Relaxed structures: I4/mcm Ta2B(211) on Fd-3m LiGa(100)

2 cells of Ta2B(211) on 4 of LiGa(100), with [11-3] along [011]; the film is strained by +4.0% and +2.1% in the plane and −1.4% along its normal. The learned potential PET-MAD placed the film on the substrate, for up to three pairs of terminations. DFT then relaxed up to 6 Å on each side of the interface, with the rest of the substrate held and the rest of the film rigid, and the same atoms of each slab alone.

The interface (24 B, 32 Ga, 32 Li and 48 Ta atoms), relaxed in r2SCAN+rVV10:
136
Lattice="-8.682 0 0 -4.341 -8.682 0 0 0 38.4" pbc="T T F"
Li -10.847 -4.346 6.624
Li -6.506 -4.346 6.624
Li -6.506 -0.005 6.624
Li -2.165 -0.005 6.624
Ga -8.682 -6.509 7.042
Ga -4.341 -6.509 7.042
Ga -8.682 -2.168 7.042
Ga -4.341 -2.168 7.042
Ga -8.68 -4.341 8.542
Ga -4.34 -4.341 8.542
Ga -8.68 0 8.542
Ga -4.34 0 8.542
Li -10.851 -6.511 8.59
Li -6.51 -6.511 8.59
Li -6.51 -2.17 8.59
Li -2.169 -2.17 8.59
Li -8.679 -6.51 10.134
Li -4.338 -6.51 10.134
Li -8.679 -2.169 10.134
Li -4.338 -2.169 10.134
Ga -10.852 -4.342 10.163
Ga -6.511 -4.342 10.163
Ga -6.511 -0.001 10.163
Ga -2.17 -0.001 10.163
Ga -10.852 -6.512 11.714
Ga -6.511 -6.512 11.714
Li -8.681 -4.34 11.696
Li -4.34 -4.34 11.696
Ga -6.511 -2.171 11.714
Ga -2.17 -2.171 11.714
Li -4.34 0.001 11.696
Li 0.001 0.001 11.696
Ga -4.26 -6.479 13.193
Ga -8.731 -6.478 13.269
Ga -4.378 -2.223 13.295
Ga -8.673 -2.14 13.261
Li -2.133 -0.083 13.254
Li -10.874 -4.518 13.381
Li -6.565 -4.137 13.399
Li -6.548 -0.03 13.383
Li -6.374 -6.525 14.61
Ga -4.297 -0.016 14.729
Ga -4.39 -8.512 14.829
Ga -4.349 -4.454 14.795
Ga -8.79 -4.238 14.82
Li -2.206 -2.395 15.028
Li -7.53 -2.008 15.777
Ga -10.859 -8.195 16.024
Li -8.644 -6.439 16.118
Ga -6.61 -4.453 16.051
Li -4.785 -2.332 16.149
Ga -6.51 -8.577 16.187
Li -10.868 -4.795 16.396
Li -4.401 -0.087 17.367
Li -4.356 -5.238 17.605
Li -9.443 -1.814 17.775
Li -4.342 -7.839 17.874
Ga -6.706 -6.048 18.016
Ga -10.392 -6.93 18.195
Li -6.111 -3.353 18.242
Ga -6.712 -0.943 18.227
Li -8.807 -4.393 18.367
Ga -3.365 -3.036 18.388
Ga -2.394 -0.053 18.752
B -0.524 -0.371 19.94
B -7.071 -4.679 19.965
Ta -11.126 -5.193 20.062
Ta -4.673 -0.984 20.055
Ta -8.4 -6.787 20.231
Ta -5.495 -6.66 20.308
Ta -7.703 -2.339 20.31
Ta -1.822 -2.394 20.407
Ta -11.373 -7.997 20.636
Ta -4.829 -3.724 20.674
B -8.822 -4.426 20.758
B -2.376 -0.032 20.936
B -9.396 -8.303 22.055
B -2.868 -3.988 22.096
Ta -6.956 -4.694 22.276
Ta -0.436 -0.329 22.275
Ta -9.893 -5.961 22.504
Ta -6.29 -1.718 22.54
Ta -3.396 -1.621 22.523
Ta -4.109 -6.065 22.569
Ta -7.05 -7.367 22.909
Ta -9.209 -3.053 22.891
B -11.151 -8.04 23.008
B -4.649 -3.71 23.044
B -5.003 -7.657 24.299
B -7.171 -3.321 24.293
Ta -9.216 -8.354 24.449
Ta -2.699 -4.013 24.462
Ta -8.528 -5.358 24.808
Ta -5.645 -5.319 24.813
Ta -7.815 -0.978 24.802
Ta -2.016 -1.013 24.81
Ta -11.423 -6.697 25.176
Ta -4.912 -2.356 25.176
B -7.086 -7.359 25.367
B -9.256 -3.018 25.367
B -9.288 -7.011 26.488
B -2.776 -2.67 26.488
Ta -4.949 -7.675 26.679
Ta -7.119 -3.334 26.679
Ta -10.04 -4.678 27.051
Ta -4.223 -4.67 27.051
Ta -6.393 -0.329 27.051
Ta -3.529 -0.337 27.051
Ta -7.183 -6.026 27.374
Ta -9.353 -1.685 27.374
B -11.352 -6.717 27.548
B -4.84 -2.376 27.548
B -5.285 -6.326 28.848
B -7.455 -1.985 28.848
Ta -9.323 -6.959 29
Ta -2.812 -2.618 29
Ta -12.262 -8.278 29.302
Ta -5.75 -3.937 29.302
Ta -6.484 -8.443 29.353
Ta -8.654 -4.102 29.353
Ta -2.986 -5.364 29.533
Ta -5.157 -1.023 29.533
B -6.971 -6.056 29.747
B -9.142 -1.715 29.747
Ta -5.04 -6.32 31.227
B -9.816 -5.598 31.165
Ta -7.211 -1.979 31.227
B -3.305 -1.257 31.165
Ta -8.021 -7.598 31.455
Ta -10.192 -3.257 31.455
Ta -10.865 -7.69 31.586
Ta -4.353 -3.349 31.586
Ta -7.453 -4.772 31.695
Ta -0.942 -0.431 31.695
B -2.84 -5.269 31.809
B -5.011 -0.928 31.809

The strained slab of I4/mcm Ta2B(211) alone (24 B and 48 Ta atoms), relaxed in r2SCAN+rVV10:
72
Lattice="-8.682 0 0 -4.341 -8.682 0 0 0 25.6" pbc="T T F"
B -7.045 -4.778 6.893
B -0.533 -0.437 6.893
Ta -11.146 -5.239 7.012
Ta -4.635 -0.898 7.012
Ta -8.406 -6.75 7.238
Ta -5.564 -6.656 7.175
Ta -1.894 -2.409 7.238
Ta -7.734 -2.315 7.174
Ta -11.368 -8.053 7.533
B -8.778 -4.427 7.537
Ta -4.857 -3.712 7.533
B -2.266 -0.086 7.537
B -9.377 -8.326 8.968
B -2.865 -3.985 8.968
Ta -6.915 -4.677 9.175
Ta -0.404 -0.336 9.175
Ta -4.131 -6.068 9.419
Ta -9.899 -5.951 9.382
Ta -6.302 -1.727 9.419
Ta -3.388 -1.61 9.382
Ta -7.06 -7.412 9.718
Ta -9.23 -3.071 9.718
B -11.128 -8.046 9.915
B -4.617 -3.705 9.915
B -5.011 -7.669 11.166
B -7.181 -3.328 11.166
Ta -9.206 -8.362 11.34
Ta -2.694 -4.021 11.34
Ta -8.525 -5.366 11.679
Ta -5.644 -5.33 11.684
Ta -7.814 -0.989 11.684
Ta -2.013 -1.025 11.679
Ta -11.421 -6.708 12.048
Ta -4.909 -2.367 12.048
B -7.083 -7.37 12.239
B -9.254 -3.029 12.239
B -9.285 -7.022 13.36
B -2.774 -2.681 13.36
Ta -4.946 -7.686 13.55
Ta -7.117 -3.345 13.55
Ta -10.038 -4.689 13.923
Ta -4.22 -4.681 13.923
Ta -6.391 -0.34 13.923
Ta -3.526 -0.348 13.923
Ta -7.18 -6.037 14.245
Ta -9.351 -1.696 14.245
B -11.349 -6.728 14.42
B -4.838 -2.387 14.42
B -5.282 -6.337 15.72
B -7.453 -1.996 15.72
Ta -9.321 -6.97 15.871
Ta -2.809 -2.629 15.871
Ta -6.481 -8.454 16.225
Ta -12.259 -8.289 16.174
Ta -8.652 -4.113 16.225
Ta -5.748 -3.948 16.174
Ta -2.984 -5.375 16.405
Ta -5.154 -1.034 16.405
B -6.969 -6.067 16.619
B -9.139 -1.726 16.619
B -9.814 -5.609 18.036
B -3.302 -1.268 18.036
Ta -5.038 -6.331 18.099
Ta -7.208 -1.99 18.099
Ta -8.019 -7.609 18.327
Ta -10.189 -3.268 18.327
Ta -10.862 -7.701 18.458
Ta -4.351 -3.36 18.458
Ta -7.451 -4.783 18.567
Ta -0.939 -0.442 18.567
B -2.838 -5.28 18.681
B -5.008 -0.939 18.681
